Relaxed structures from a DFT study of a free-standing (11-20) film of 8 cation layers cut from hexagonal (P-3m1) La2O3; indexed on a 3.9 × 3.9 × 6.1 Å cell, bare

They can include metastable forms, forms that only their symmetry keeps from distorting, and reference structures, such as a clean host or a free molecule. Many lattices were held, and may come from another functional. Learned potentials proposed many of the starting structures, and made any amorphous part.

A film (16 La and 24 O atoms), relaxed in r2SCAN+rVV10:
40
Lattice="6.0785 0 0 0 6.8025 0 0 0 27.9" pbc="T T F"
O 3.896 2.337 7.004
O 2.209 4.494 7.035
La 1.623 2.31 7.133
La 4.544 4.608 7.194
O 5.985 6.673 7.485
O 6.071 3.432 8.845
La 4.625 1.153 8.928
O 2.166 1.208 8.989
La 1.459 5.663 8.982
O 3.871 5.632 9.07
La 1.516 2.241 11.029
O 3.961 2.272 10.993
O 2.12 4.493 11.018
La 4.566 4.534 11.037
O 0.03 6.799 11.039
La 4.601 1.129 12.948
O 2.166 1.129 12.963
O 0 3.385 12.977
La 1.487 5.659 12.956
O 3.929 5.657 12.966
La 1.487 2.257 14.944
O 3.93 2.255 14.934
O 2.166 4.53 14.937
O 0.001 6.786 14.923
La 4.602 4.53 14.951
O 2.122 1.09 16.881
La 4.568 1.131 16.861
O 0.032 3.397 16.861
La 1.517 5.641 16.871
O 3.963 5.672 16.907
O 3.874 2.228 18.829
La 1.462 2.259 18.918
O 2.169 4.607 18.911
La 4.628 4.552 18.972
O 6.075 0.028 19.054
O 5.988 3.268 20.415
La 4.547 1.204 20.705
La 1.627 5.709 20.767
O 2.212 1.09 20.865
O 3.899 5.735 20.896

A film (16 La and 24 O atoms), relaxed in r2SCAN+rVV10:
40
Lattice="6.0785 0 0 0 6.8025 0 0 0 28" pbc="T T F"
O 3.879 2.36 6.982
O 2.191 4.517 7.026
La 1.609 2.335 7.114
La 4.528 4.634 7.182
O 5.969 6.696 7.469
O 6.044 3.462 8.833
La 4.609 1.18 8.909
O 2.149 1.237 8.97
La 1.443 5.691 8.971
O 3.854 5.662 9.056
O 0.02 0.02 11.023
La 1.502 2.264 11.015
O 3.944 2.292 10.978
O 2.108 4.515 11.002
La 4.552 4.554 11.017
La 4.594 1.149 12.929
O 6.073 3.411 12.945
La 1.473 5.674 12.946
O 2.153 1.15 12.952
O 3.914 5.676 12.951
La 1.49 2.284 14.914
O 3.941 2.294 14.9
O 2.138 4.548 14.925
La 4.581 4.559 14.932
O 6.044 6.801 14.917
O 2.15 1.125 16.815
La 4.571 1.136 16.838
O 6.069 3.434 16.936
La 1.496 5.673 16.904
O 3.916 5.665 16.907
O 0.09 0.028 18.738
O 3.842 2.237 18.81
La 1.45 2.212 18.876
La 4.562 4.533 18.897
O 2.188 4.616 19.012
O 5.988 3.244 20.375
La 1.106 5.652 20.719
O 2.199 0.875 20.805
La 4.485 1.295 20.771
O 4.916 5.924 21.017

A film (16 La and 24 O atoms), relaxed in r2SCAN+rVV10:
40
Lattice="6.0785 0 0 0 6.8025 0 0 0 28.2" pbc="T T F"
O 4.91 2.529 7.011
O 2.194 4.282 7.227
La 1.1 2.256 7.311
La 4.48 4.702 7.262
O 5.983 6.652 7.657
O 2.18 1.222 9.02
La 4.556 1.139 9.134
La 1.444 5.619 9.155
O 3.836 5.646 9.221
O 0.082 3.438 9.292
O 6.056 0.043 11.098
La 1.49 2.282 11.125
O 3.907 2.273 11.123
O 2.143 4.537 11.219
La 4.564 4.547 11.195
O 2.13 1.155 13.11
La 4.58 1.166 13.095
O 6.044 3.415 13.103
La 1.48 5.687 13.128
O 3.929 5.702 13.138
O 6.043 0.015 15.095
La 1.48 2.286 15.07
O 3.929 2.301 15.061
O 2.13 4.556 15.089
La 4.579 4.568 15.104
O 2.143 1.137 16.98
La 4.564 1.147 17.003
O 6.052 3.445 17.102
La 1.49 5.685 17.074
O 3.907 5.676 17.076
O 0.086 0.033 18.907
La 1.445 2.218 19.045
O 3.837 2.243 18.979
La 4.557 4.538 19.063
O 2.182 4.621 19.179
O 5.983 3.25 20.543
La 4.48 1.301 20.941
La 1.101 5.657 20.887
O 2.194 0.881 20.973
O 4.912 5.931 21.189
